Relaxed structures from a DFT study of one Pt atom on free-standing monolayer 1H-TaS2 with two S vacancies, one in each face and as close as they can be

They can include metastable forms and reference structures, such as a clean host or a free molecule. Learned potentials proposed many of the starting structures, and made any amorphous part.

A slab (PtS30Ta16), relaxed in rev-vdW-DF2:
47
Lattice="13.3021 0 0 -6.6511 11.52 0 0 0 17" pbc="T T F"
S -1.634 2.902 6.893
S 1.636 2.892 6.907
S 4.995 2.887 6.925
S 8.29 2.892 6.922
S 6.647 5.746 6.922
S -4.961 8.66 6.9
S 4.958 8.652 6.897
S -3.337 11.49 6.911
S 3.321 11.485 6.893
S -3.322 5.764 6.977
S -0.001 5.751 6.961
S 3.314 5.764 6.979
S -1.67 8.644 6.962
S 1.668 8.645 6.96
S -0.004 11.515 6.979
Ta 4.982 1.01 8.511
Ta 8.325 1.018 8.505
Ta 1.913 1.107 8.492
Ta 11.375 1.113 8.46
Ta 3.369 3.812 8.514
Ta 6.638 3.846 8.505
Ta 9.932 3.801 8.504
Ta 0.004 3.86 8.53
Ta -1.641 6.73 8.533
Ta 1.64 6.734 8.535
Ta 5.034 6.695 8.511
Ta 8.266 6.699 8.507
Ta 6.649 9.3 8.471
Ta -3.299 9.584 8.533
Ta 0.002 9.576 8.533
Ta 3.311 9.586 8.527
Pt 6.638 11.514 9.696
S 6.653 0.012 10.055
S -1.662 2.896 10.093
S 1.66 2.902 10.107
S 5.003 2.89 10.096
S 8.291 2.893 10.086
S -0.002 5.746 10.107
S 6.65 5.742 10.093
S 3.331 5.758 10.061
S 9.965 5.753 10.053
S -4.979 8.632 10.098
S -1.673 8.646 10.107
S 4.971 8.632 10.1
S 1.675 8.65 10.106
S -3.312 11.512 10.106
S 3.312 11.51 10.093
